Relaxed structures from a DFT study of these cases:
- a top Hf atom (originally bonded to 4 O and 3 Cl) carrying 3 HCOO (the surface has 3 Cl fewer) on chlorinated monoclinic HfO2(-111), with 9.2 Cl per nm²
- the reaction Hf(HCOO)3* + Cl* + HCOOH(g) → Hf(HCOO)4* + HCl(g) at a top Hf atom (originally bonded to 4 O and 3 Cl) on chlorinated monoclinic HfO2(-111), with 9.2 Cl per nm²
- the reaction Hf(HCOO)4* → Hf vacancy + Hf(HCOO)4(g) at a top Hf atom (originally bonded to 4 O and 3 Cl) on chlorinated monoclinic HfO2(-111), with 9.2 Cl per nm²
- the reaction Hf* + 4 Cl* → Hf vacancy + HfCl4(g) at a top Hf atom (originally bonded to 4 O and 3 Cl) on chlorinated monoclinic HfO2(-111), with 9.2 Cl per nm²
- the reaction Hf* + 4 Cl* + 4 HCOOH(g) → Hf vacancy + Hf(HCOO)4(g) + 4 HCl(g) at a top Hf atom (originally bonded to 4 O and 3 Cl) on chlorinated monoclinic HfO2(-111), with 9.2 Cl per nm²
- a top Hf atom (originally bonded to 4 O and 3 Cl) carrying 4 HCOO (the surface has 4 Cl fewer) on chlorinated monoclinic HfO2(-111), with 9.2 Cl per nm²

They can include metastable forms and reference structures, such as a clean host or a free molecule. Learned potentials proposed many of the starting structures, and made any amorphous part.

A slab (C4Cl20H4Hf36O68), relaxed in r2SCAN+rVV10 with the first 42 atoms held:
132
Lattice="11.8704 0 0 -4.9449 11.0328 0 0 0 30" pbc="T T F"
Cl 4.511 2.11 6
Cl -1.092 5.788 6.001
Cl 5.171 9.465 6
Cl -0.351 2.509 6.469
Cl 5.913 6.187 6.468
Cl 0.31 9.863 6.469
Cl 7.944 3.608 6.684
Cl 2.34 7.286 6.684
Cl -3.265 10.963 6.684
Cl 7.888 0.628 6.99
Cl 2.283 4.305 6.99
Cl -3.322 7.982 6.99
O 10.39 0.469 8.192
Hf 9.594 2.335 8.177
O 4.785 4.146 8.191
Hf 3.989 6.012 8.177
O -0.821 7.824 8.192
Hf -1.616 9.69 8.177
Hf 3.752 2.41 8.281
Hf -1.853 6.087 8.281
Hf 4.413 9.765 8.281
O 4.139 0.48 8.472
O -1.466 4.158 8.473
O 4.799 7.835 8.473
Hf 6.124 0.074 8.667
Hf 0.519 3.752 8.666
Hf 6.784 7.429 8.666
O 1.78 2.051 8.759
O 8.045 5.729 8.76
O 2.44 9.406 8.759
Hf 0.452 0.42 8.874
Hf 6.717 4.098 8.874
Hf 1.112 7.775 8.874
O 5.896 2.092 9.122
O 0.29 5.77 9.121
O 6.556 9.447 9.121
O -0.585 2.196 9.509
O 5.681 5.873 9.509
O 0.076 9.551 9.509
O 8.383 2.891 9.671
O 2.777 6.569 9.671
O -2.828 10.246 9.671
O 3.766 2.914 10.383
O -1.844 6.612 10.378
O 4.419 10.277 10.386
O 6.632 0.191 10.747
O 1.013 3.863 10.739
O 7.285 7.553 10.753
O 0.228 0.291 10.98
O 6.492 3.963 10.997
O 0.89 7.656 10.987
Hf 5.453 2.026 11.269
Hf -0.169 5.709 11.266
Hf 6.115 9.384 11.264
O 4.201 0.407 11.442
O -1.422 4.086 11.432
O 4.865 7.767 11.446
Hf -0.284 2.312 11.616
Hf 0.397 9.667 11.646
Hf 8.523 3.484 11.669
Hf 5.972 6.009 11.683
Hf 2.929 7.18 11.67
Hf -2.673 10.84 11.659
O 9.664 1.69 11.832
O 4.061 5.361 11.84
O -1.53 9.048 11.853
Hf 8.426 0.047 11.976
Hf 2.811 3.743 11.951
Hf -2.788 7.421 11.964
O 1.755 1.823 12.275
O 8.006 5.514 12.293
O 2.428 9.186 12.312
O 7.239 1.894 12.534
O 1.626 5.593 12.466
O -3.965 9.286 12.505
O 4.502 2.824 12.876
O -1.135 6.478 12.871
O 5.167 10.19 12.863
O -0.127 2.914 13.627
O 6.071 6.512 13.746
O 3.266 7.26 13.717
O 0.556 10.301 13.653
O 8.846 3.593 13.756
O -2.339 10.982 13.754
O 2.381 3.691 14.1
O -3.217 7.381 14.119
O 3.073 10.991 14.185
Hf 1.555 1.709 14.393
Hf 7.78 5.389 14.414
O 0.819 7.467 14.385
O 0.222 0.089 14.477
Hf 2.107 5.76 14.494
Hf 2.294 8.974 14.465
Hf 7.753 2.01 14.567
O 6.479 3.735 14.554
Hf -3.481 9.398 14.558
O 9.732 1.604 14.807
O -1.496 8.999 14.832
Hf 4.5 3.363 14.913
O 4.042 5.276 14.924
Hf -1.115 7.057 14.935
Hf 5.193 10.689 14.912
Hf -1.364 3.46 15.119
Hf -0.685 10.815 15.117
O 3.43 1.664 15.231
O -2.178 5.324 15.184
O 4.232 8.927 15.203
Hf 4.94 6.989 15.505
O 6.762 8.866 15.792
Cl 0.392 5.16 16.167
O 6.861 6.042 16.191
O 2.724 7.144 16.154
Cl 5.992 1.464 16.252
Cl 0.374 2.227 16.587
Cl 0.976 9.55 16.608
Cl 8.643 3.16 16.826
Cl -2.688 10.577 16.812
O 4.226 3.659 17.008
C 6.492 8.782 17.086
Cl -1.621 7.402 17.317
Cl 4.881 11.002 17.327
O 4.484 5.856 17.375
O 5.6 8.026 17.439
C 7.265 5.873 17.513
C 2.52 7.336 17.501
C 4.198 4.699 17.732
H 8.041 6.597 17.782
H 7.133 9.333 17.773
H 3.115 8.181 17.873
O 6.837 5.029 18.229
O 1.79 6.674 18.169
H 3.878 4.562 18.771

A slab (C4Cl20H4Hf36O68), relaxed in r2SCAN+rVV10 with the first 42 atoms held:
132
Lattice="11.8704 0 0 -4.9449 11.0328 0 0 0 30" pbc="T T F"
Cl 4.511 2.11 6
Cl -1.092 5.788 6.001
Cl 5.171 9.465 6
Cl -0.351 2.509 6.469
Cl 5.913 6.187 6.468
Cl 0.31 9.863 6.469
Cl 7.944 3.608 6.684
Cl 2.34 7.286 6.684
Cl -3.265 10.963 6.684
Cl 7.888 0.628 6.99
Cl 2.283 4.305 6.99
Cl -3.322 7.982 6.99
O 10.39 0.469 8.192
Hf 9.594 2.335 8.177
O 4.785 4.146 8.191
Hf 3.989 6.012 8.177
O -0.821 7.824 8.192
Hf -1.616 9.69 8.177
Hf 3.752 2.41 8.281
Hf -1.853 6.087 8.281
Hf 4.413 9.765 8.281
O 4.139 0.48 8.472
O -1.466 4.158 8.473
O 4.799 7.835 8.473
Hf 6.124 0.074 8.667
Hf 0.519 3.752 8.666
Hf 6.784 7.429 8.666
O 1.78 2.051 8.759
O 8.045 5.729 8.76
O 2.44 9.406 8.759
Hf 0.452 0.42 8.874
Hf 6.717 4.098 8.874
Hf 1.112 7.775 8.874
O 5.896 2.092 9.122
O 0.29 5.77 9.121
O 6.556 9.447 9.121
O -0.585 2.196 9.509
O 5.681 5.873 9.509
O 0.076 9.551 9.509
O 8.383 2.891 9.671
O 2.777 6.569 9.671
O -2.828 10.246 9.671
O 3.767 2.916 10.38
O -1.844 6.613 10.377
O 4.42 10.277 10.385
O 6.633 0.192 10.745
O 1.013 3.863 10.737
O 7.285 7.552 10.754
O 0.228 0.291 10.98
O 6.494 3.964 10.999
O 0.889 7.656 10.986
Hf 5.455 2.026 11.268
Hf -0.168 5.709 11.264
Hf 6.114 9.384 11.266
O 4.2 0.408 11.438
O -1.422 4.087 11.432
O 4.865 7.766 11.448
Hf -0.284 2.312 11.616
Hf 0.396 9.668 11.642
Hf 8.523 3.486 11.67
Hf 5.972 6.012 11.697
Hf 2.929 7.18 11.67
Hf -2.672 10.841 11.658
O 9.666 1.691 11.833
O 4.061 5.361 11.846
Hf 2.812 3.743 11.948
O -1.531 9.048 11.853
Hf 8.43 0.047 11.977
Hf -2.79 7.421 11.963
O 1.755 1.825 12.273
O 8.007 5.516 12.296
O 2.427 9.187 12.308
O 7.241 1.894 12.533
O 1.625 5.593 12.462
O -3.966 9.285 12.502
O 4.504 2.822 12.872
O -1.133 6.479 12.87
O 5.165 10.184 12.864
O -0.123 2.924 13.628
O 0.552 10.299 13.645
O 3.259 7.263 13.716
O 8.85 3.597 13.758
O 6.068 6.506 13.763
O -2.339 10.982 13.75
O 2.39 3.694 14.095
O -3.214 7.381 14.121
O 3.074 10.988 14.183
Hf 1.556 1.709 14.39
Hf 7.78 5.392 14.42
O 0.818 7.462 14.396
O 0.221 0.097 14.469
Hf 2.121 5.762 14.489
Hf 2.293 8.98 14.457
Hf 7.755 2.009 14.564
O 6.483 3.735 14.551
Hf -3.489 9.403 14.553
O 9.734 1.598 14.801
O -1.504 8.998 14.839
Hf 4.503 3.364 14.909
O 4.049 5.278 14.945
Hf -1.115 7.061 14.925
Hf 5.192 10.678 14.926
Hf -1.366 3.45 15.12
Hf -0.686 10.816 15.112
O 3.429 1.665 15.231
O -2.166 5.324 15.196
O 4.219 8.917 15.22
Hf 4.937 6.99 15.567
O 6.754 8.884 15.784
Cl 5.996 1.461 16.238
Cl 0.421 5.142 16.183
O 6.88 6.035 16.206
O 2.725 7.097 16.184
Cl 0.376 2.218 16.587
Cl 0.979 9.57 16.586
Cl 8.642 3.149 16.826
Cl -2.683 10.572 16.812
O 4.267 3.625 17.011
C 6.517 8.791 17.092
Cl -1.524 7.394 17.34
Cl 4.918 11.004 17.324
O 4.519 5.819 17.41
C 7.317 5.888 17.519
C 2.381 7.319 17.497
O 5.668 8.002 17.465
C 4.299 4.648 17.76
H 8.103 6.613 17.758
H 1.465 6.785 17.782
H 7.156 9.364 17.762
O 2.999 8.027 18.224
O 6.906 5.059 18.262
H 4.094 4.474 18.824

A slab (C4Cl20H4Hf36O68), relaxed in r2SCAN+rVV10 with the first 42 atoms held:
132
Lattice="11.8704 0 0 -4.9449 11.0328 0 0 0 30" pbc="T T F"
Cl 4.511 2.11 6
Cl -1.092 5.788 6.001
Cl 5.171 9.465 6
Cl -0.351 2.509 6.469
Cl 5.913 6.187 6.468
Cl 0.31 9.863 6.469
Cl 7.944 3.608 6.684
Cl 2.34 7.286 6.684
Cl -3.265 10.963 6.684
Cl 7.888 0.628 6.99
Cl 2.283 4.305 6.99
Cl -3.322 7.982 6.99
O 10.39 0.469 8.192
Hf 9.594 2.335 8.177
O 4.785 4.146 8.191
Hf 3.989 6.012 8.177
O -0.821 7.824 8.192
Hf -1.616 9.69 8.177
Hf 3.752 2.41 8.281
Hf -1.853 6.087 8.281
Hf 4.413 9.765 8.281
O 4.139 0.48 8.472
O -1.466 4.158 8.473
O 4.799 7.835 8.473
Hf 6.124 0.074 8.667
Hf 0.519 3.752 8.666
Hf 6.784 7.429 8.666
O 1.78 2.051 8.759
O 8.045 5.729 8.76
O 2.44 9.406 8.759
Hf 0.452 0.42 8.874
Hf 6.717 4.098 8.874
Hf 1.112 7.775 8.874
O 5.896 2.092 9.122
O 0.29 5.77 9.121
O 6.556 9.447 9.121
O -0.585 2.196 9.509
O 5.681 5.873 9.509
O 0.076 9.551 9.509
O 8.383 2.891 9.671
O 2.777 6.569 9.671
O -2.828 10.246 9.671
O 3.764 2.908 10.378
O -1.841 6.609 10.379
O 4.423 10.285 10.374
O 6.622 0.207 10.748
O 1.019 3.856 10.739
O 7.282 7.541 10.746
O 0.229 0.29 10.983
O 6.497 3.97 10.993
O 0.882 7.651 10.992
Hf 5.455 2.03 11.258
Hf -0.166 5.716 11.282
Hf 6.11 9.378 11.26
O -1.413 4.087 11.437
O 4.194 0.411 11.474
O 4.86 7.765 11.451
Hf -0.278 2.311 11.614
Hf 8.531 3.491 11.664
Hf 5.975 6.011 11.685
Hf 2.925 7.171 11.664
Hf 0.387 9.68 11.66
Hf -2.678 10.825 11.678
O 9.669 1.698 11.833
O 4.059 5.359 11.824
Hf 2.812 3.743 11.946
O -1.538 9.047 11.872
Hf 8.433 0.061 11.958
Hf -2.776 7.414 11.961
O 2.429 9.198 12.249
O 1.761 1.805 12.282
O 8.022 5.511 12.29
O 7.241 1.924 12.524
O 1.619 5.575 12.48
O -3.986 9.265 12.484
O 4.517 2.843 12.858
O -1.106 6.506 12.885
O 5.164 10.192 12.857
O -0.131 2.894 13.641
O 6.102 6.53 13.738
O 3.202 7.247 13.703
O 0.51 10.189 13.694
O 8.882 3.599 13.762
O -2.385 10.911 13.815
O 2.388 3.679 14.09
O -3.172 7.379 14.112
O 3.058 11.019 14.13
Hf 1.541 1.682 14.385
Hf 7.823 5.393 14.402
Hf 2.223 9.003 14.373
Hf 7.768 2.026 14.547
Hf 2.128 5.728 14.504
O 0.826 7.421 14.515
Hf -3.537 9.363 14.549
O 0.195 0.051 14.558
O 6.498 3.788 14.576
O 9.727 1.593 14.856
Hf 4.5 3.348 14.873
O 4.094 5.279 14.854
Hf 5.125 10.636 14.93
Hf -1.118 7.082 15.019
O -1.61 9.03 15.132
O 3.424 1.634 15.151
Hf -1.341 3.431 15.153
O -2.132 5.322 15.207
O 4.098 8.89 15.156
Hf -0.691 10.804 15.3
Hf 4.971 7.002 15.511
O 6.459 8.771 15.686
Cl 6.026 1.52 16.217
Cl 0.46 5.06 16.219
O 7.04 6.261 16.168
O 2.851 6.868 16.338
Cl 0.43 2.124 16.608
Cl 1.278 9.562 16.589
O -3.729 9.596 16.777
Cl 8.628 3.193 16.864
O 3.972 3.549 16.943
C 7.009 9.135 16.855
O 4.95 5.527 17.298
Cl 4.816 10.976 17.318
C 7.537 6.262 17.438
Cl -1.359 7.296 17.433
C 3.152 7.479 17.452
H 8.374 5.575 17.563
O 4.288 7.925 17.587
Cl -1.38 10.998 17.585
C 4.381 4.491 17.684
H 6.445 8.991 17.766
H 2.382 7.548 18.225
O 7.093 6.96 18.302
H 4.221 4.362 18.765

A slab (C4Cl20H4Hf36O68), relaxed in r2SCAN+rVV10 with the first 42 atoms held:
132
Lattice="11.8704 0 0 -4.9449 11.0328 0 0 0 30" pbc="T T F"
Cl 4.511 2.11 6
Cl -1.092 5.788 6.001
Cl 5.171 9.465 6
Cl -0.351 2.509 6.469
Cl 5.913 6.187 6.468
Cl 0.31 9.863 6.469
Cl 7.944 3.608 6.684
Cl 2.34 7.286 6.684
Cl -3.265 10.963 6.684
Cl 7.888 0.628 6.99
Cl 2.283 4.305 6.99
Cl -3.322 7.982 6.99
O 10.39 0.469 8.192
Hf 9.594 2.335 8.177
O 4.785 4.146 8.191
Hf 3.989 6.012 8.177
O -0.821 7.824 8.192
Hf -1.616 9.69 8.177
Hf 3.752 2.41 8.281
Hf -1.853 6.087 8.281
Hf 4.413 9.765 8.281
O 4.139 0.48 8.472
O -1.466 4.158 8.473
O 4.799 7.835 8.473
Hf 6.124 0.074 8.667
Hf 0.519 3.752 8.666
Hf 6.784 7.429 8.666
O 1.78 2.051 8.759
O 8.045 5.729 8.76
O 2.44 9.406 8.759
Hf 0.452 0.42 8.874
Hf 6.717 4.098 8.874
Hf 1.112 7.775 8.874
O 5.896 2.092 9.122
O 0.29 5.77 9.121
O 6.556 9.447 9.121
O -0.585 2.196 9.509
O 5.681 5.873 9.509
O 0.076 9.551 9.509
O 8.383 2.891 9.671
O 2.777 6.569 9.671
O -2.828 10.246 9.671
O 3.769 2.907 10.385
O -1.844 6.624 10.367
O 4.424 10.278 10.38
O 1.018 3.859 10.738
O 7.28 7.545 10.746
O 6.622 0.188 10.751
O 0.233 0.297 10.979
O 6.492 3.963 10.988
O 0.882 7.66 10.988
Hf 5.458 2.028 11.265
Hf -0.171 5.719 11.275
Hf 6.109 9.38 11.26
O -1.413 4.082 11.422
O 4.855 7.766 11.438
O 4.203 0.413 11.479
Hf -0.28 2.309 11.617
Hf 8.533 3.483 11.656
Hf 5.976 6.002 11.658
Hf 2.92 7.179 11.666
Hf 0.394 9.675 11.687
Hf -2.671 10.845 11.67
O 9.674 1.684 11.848
O 4.058 5.36 11.844
Hf 2.805 3.754 11.94
O -1.536 9.058 11.899
Hf 8.427 0.039 11.971
Hf -2.78 7.416 11.952
O 1.759 1.82 12.283
O 8.018 5.504 12.275
O 2.426 9.179 12.3
O 7.252 1.899 12.493
O 1.622 5.601 12.455
O -3.968 9.295 12.466
O 4.518 2.853 12.886
O -1.151 6.479 12.862
O 5.183 10.184 12.869
O -0.138 2.892 13.647
O 8.893 3.58 13.744
O 6.073 6.511 13.682
O 3.264 7.231 13.733
O 0.527 10.226 13.717
O -2.346 11 13.837
O 2.397 3.713 14.067
O -3.205 7.383 14.112
O 3.068 11.028 14.129
Hf 1.557 1.735 14.402
O 6.514 3.728 14.403
Hf 7.791 5.378 14.377
O 0.76 7.45 14.369
Hf 7.763 2.013 14.517
Hf 2.087 5.739 14.507
Hf 2.181 8.984 14.461
Hf -3.508 9.397 14.515
O 0.219 0.07 14.556
O 9.714 1.601 14.938
Hf 4.552 3.398 14.882
Hf 5.162 10.689 14.933
Hf -1.158 7.091 14.991
Hf -1.365 3.461 15.146
O 3.999 5.27 15.139
O -1.589 9.059 15.081
O -2.184 5.328 15.154
O 4.097 8.989 15.181
O 3.427 1.755 15.273
Hf 4.863 7.125 15.331
Hf -0.705 10.855 15.308
O 6.56 8.561 15.578
Cl 0.359 5.112 16.148
O 2.573 7.103 16.12
Cl 6.047 1.498 16.196
O 6.693 5.784 16.154
Cl 0.439 2.187 16.606
Cl 1.163 9.585 16.621
O -3.72 9.538 16.691
C 7.148 8.832 16.752
Cl 8.618 3.244 16.872
O 5.427 4.096 16.914
C 6.279 4.96 17.096
O 4.878 7.243 17.374
Cl -1.571 7.254 17.375
Cl 5.121 10.76 17.364
C 2.476 6.879 17.451
Cl -1.464 11.018 17.57
H 6.802 8.348 17.666
O 2.462 5.782 17.934
H 2.39 7.809 18.024
H 6.715 5.124 18.083
C 5.126 7.196 18.667
O 6.233 7.268 19.15
H 4.227 7.071 19.288

A slab (C4Cl20H4Hf36O68), relaxed in r2SCAN+rVV10 with the first 42 atoms held:
132
Lattice="11.8704 0 0 -4.9449 11.0328 0 0 0 30" pbc="T T F"
Cl 4.511 2.11 6
Cl -1.092 5.788 6.001
Cl 5.171 9.465 6
Cl -0.351 2.509 6.469
Cl 5.913 6.187 6.468
Cl 0.31 9.863 6.469
Cl 7.944 3.608 6.684
Cl 2.34 7.286 6.684
Cl -3.265 10.963 6.684
Cl 7.888 0.628 6.99
Cl 2.283 4.305 6.99
Cl -3.322 7.982 6.99
O 10.39 0.469 8.192
Hf 9.594 2.335 8.177
O 4.785 4.146 8.191
Hf 3.989 6.012 8.177
O -0.821 7.824 8.192
Hf -1.616 9.69 8.177
Hf 3.752 2.41 8.281
Hf -1.853 6.087 8.281
Hf 4.413 9.765 8.281
O 4.139 0.48 8.472
O -1.466 4.158 8.473
O 4.799 7.835 8.473
Hf 6.124 0.074 8.667
Hf 0.519 3.752 8.666
Hf 6.784 7.429 8.666
O 1.78 2.051 8.759
O 8.045 5.729 8.76
O 2.44 9.406 8.759
Hf 0.452 0.42 8.874
Hf 6.717 4.098 8.874
Hf 1.112 7.775 8.874
O 5.896 2.092 9.122
O 0.29 5.77 9.121
O 6.556 9.447 9.121
O -0.585 2.196 9.509
O 5.681 5.873 9.509
O 0.076 9.551 9.509
O 8.383 2.891 9.671
O 2.777 6.569 9.671
O -2.828 10.246 9.671
O 3.772 2.92 10.376
O -1.861 6.587 10.38
O 4.436 10.296 10.409
O 1.002 3.844 10.732
O 7.281 7.558 10.736
O 6.627 0.207 10.757
O 0.226 0.277 10.988
O 6.491 3.97 10.972
O 0.883 7.651 10.992
Hf 5.446 2.02 11.265
Hf -0.15 5.699 11.267
Hf 6.091 9.383 11.295
O 4.833 7.76 11.38
O 4.203 0.403 11.478
O -1.415 4.098 11.498
Hf -0.281 2.293 11.619
Hf 5.971 5.983 11.553
Hf 0.39 9.665 11.643
Hf 8.516 3.502 11.7
Hf 2.912 7.163 11.722
Hf -2.675 10.819 11.682
O 9.651 1.712 11.834
O -1.548 9.044 11.841
Hf 2.79 3.76 11.944
O 4.088 5.355 11.897
Hf 8.423 0.085 11.996
Hf -2.798 7.422 11.953
O 1.777 1.789 12.28
O 7.92 5.544 12.35
O 2.448 9.199 12.254
O 1.613 5.573 12.449
O 7.24 1.956 12.518
O -3.954 9.287 12.531
O 4.482 2.822 12.865
O -1.096 6.565 12.852
O 5.189 10.201 12.928
O -0.186 2.684 13.622
O 0.488 10.057 13.664
O 8.846 3.694 13.809
O 3.066 7.236 13.769
Cl 5.899 6.981 13.929
O -2.284 10.968 13.859
O 2.422 3.678 14.021
O -3.131 7.335 14.099
O 3.081 11.019 14.139
Hf 1.529 1.705 14.388
Hf 2.172 9.016 14.362
O 6.417 3.884 14.51
Hf 7.81 5.395 14.545
Hf 7.577 2.04 14.621
Hf 1.952 5.692 14.62
Hf -3.375 9.322 14.604
O 0.288 0.019 14.722
O 0.03 5.061 14.775
O 0.868 7.512 14.773
O 9.673 1.678 14.913
Hf 4.481 3.251 14.866
Hf -1.081 6.927 14.899
Hf 5.207 10.861 14.954
O 5.712 1.472 15.123
Hf -1.342 3.594 15.089
O -1.486 8.955 15.175
Hf -0.609 10.938 15.275
O 4.14 9.014 15.434
O 3.255 1.73 15.456
O 3.685 5.044 15.647
O -2.324 5.385 15.559
O 6.789 5.789 16.363
C 4.386 8.222 16.414
Cl 0.417 2.6 16.61
Cl 1.416 9.907 16.599
Cl 7.618 8.719 16.741
O 3.538 7.395 16.765
Cl 8.282 3.04 16.864
O 1.587 5.749 16.923
H 5.358 8.302 16.899
O -0.445 6.695 17.01
O 4.841 3.424 17.232
Cl 5.127 10.958 17.369
Cl -1.589 10.729 17.503
Hf 3.691 5.408 17.649
C 6.738 5.823 17.603
C 0.566 6.243 17.552
C 4.053 2.848 18.069
H 7.654 5.817 18.201
O 5.635 5.885 18.226
H 4.222 1.813 18.374
O 3.091 3.514 18.528
H 0.639 6.241 18.643
Cl 2.963 6.401 19.696

A slab (C4Cl20H4Hf36O68), relaxed in r2SCAN+rVV10 with the first 42 atoms held:
132
Lattice="11.8704 0 0 -4.9449 11.0328 0 0 0 30" pbc="T T F"
Cl 4.511 2.11 6
Cl -1.092 5.788 6.001
Cl 5.171 9.465 6
Cl -0.351 2.509 6.469
Cl 5.913 6.187 6.468
Cl 0.31 9.863 6.469
Cl 7.944 3.608 6.684
Cl 2.34 7.286 6.684
Cl -3.265 10.963 6.684
Cl 7.888 0.628 6.99
Cl 2.283 4.305 6.99
Cl -3.322 7.982 6.99
O 10.39 0.469 8.192
Hf 9.594 2.335 8.177
O 4.785 4.146 8.191
Hf 3.989 6.012 8.177
O -0.821 7.824 8.192
Hf -1.616 9.69 8.177
Hf 3.752 2.41 8.281
Hf -1.853 6.087 8.281
Hf 4.413 9.765 8.281
O 4.139 0.48 8.472
O -1.466 4.158 8.473
O 4.799 7.835 8.473
Hf 6.124 0.074 8.667
Hf 0.519 3.752 8.666
Hf 6.784 7.429 8.666
O 1.78 2.051 8.759
O 8.045 5.729 8.76
O 2.44 9.406 8.759
Hf 0.452 0.42 8.874
Hf 6.717 4.098 8.874
Hf 1.112 7.775 8.874
O 5.896 2.092 9.122
O 0.29 5.77 9.121
O 6.556 9.447 9.121
O -0.585 2.196 9.509
O 5.681 5.873 9.509
O 0.076 9.551 9.509
O 8.383 2.891 9.671
O 2.777 6.569 9.671
O -2.828 10.246 9.671
O 3.77 2.919 10.378
O -1.861 6.583 10.381
O 4.437 10.294 10.405
O 1.004 3.847 10.732
O 7.28 7.556 10.735
O 6.625 0.203 10.763
O 0.229 0.28 10.989
O 6.493 3.973 10.972
O 0.884 7.646 10.994
Hf 5.437 2.025 11.275
Hf -0.147 5.697 11.267
Hf 6.092 9.381 11.29
O 4.832 7.76 11.389
O 4.204 0.402 11.488
O -1.415 4.099 11.496
Hf 5.971 5.983 11.55
Hf -0.28 2.298 11.618
Hf 0.391 9.66 11.641
Hf 8.518 3.505 11.695
Hf 2.909 7.154 11.729
Hf -2.676 10.818 11.682
O 9.654 1.712 11.83
O -1.552 9.041 11.832
O 4.085 5.36 11.889
Hf 8.423 0.084 11.989
Hf 2.797 3.763 11.953
Hf -2.799 7.421 11.95
O 1.777 1.794 12.286
O 2.456 9.188 12.256
O 7.914 5.546 12.357
O 7.249 1.962 12.508
O 1.605 5.567 12.468
O -3.96 9.283 12.527
O 4.485 2.844 12.867
O -1.097 6.564 12.853
O 5.195 10.203 12.921
O -0.184 2.703 13.624
O 0.476 10.007 13.66
O 8.84 3.698 13.806
O 3.057 7.211 13.789
Cl 5.886 6.963 13.94
O -2.295 10.956 13.851
O 2.439 3.695 14.036
O -3.139 7.341 14.098
O 3.083 11.01 14.126
Hf 1.523 1.704 14.384
Hf 2.164 9.006 14.36
O 6.415 3.88 14.537
Hf 7.799 5.392 14.549
Hf 7.568 2.035 14.601
Hf -3.385 9.323 14.603
O 0.283 0.023 14.721
Hf 1.942 5.679 14.654
O 0.026 5.07 14.812
O 0.864 7.506 14.806
O 9.674 1.675 14.889
Hf 4.47 3.246 14.909
Hf -1.094 6.938 14.891
Hf 5.202 10.861 14.935
O 5.702 1.421 14.972
Hf -1.355 3.593 15.093
O -1.502 8.965 15.197
Hf -0.613 10.937 15.269
O 3.246 1.715 15.429
O 4.156 8.998 15.402
O -2.33 5.392 15.548
O 3.606 4.979 15.822
O 6.781 5.8 16.386
C 4.4 8.238 16.401
Cl 0.423 2.603 16.615
Cl 1.439 9.931 16.588
O 3.524 7.471 16.822
H 5.395 8.278 16.845
Cl 7.638 8.738 16.76
Cl 8.342 3.046 16.852
O 5.139 2.948 17.042
O 1.475 5.842 17.021
O -0.559 6.781 17.029
Cl 5.098 10.943 17.357
Cl -1.497 10.844 17.543
C 6.644 5.746 17.613
C 0.44 6.364 17.61
Hf 3.491 5.547 17.778
C 4.513 2.82 18.106
O 5.503 5.793 18.177
H 7.516 5.672 18.27
O 3.575 3.614 18.47
H 0.493 6.415 18.701
H 4.777 2.019 18.801
Cl 2.767 6.471 19.846
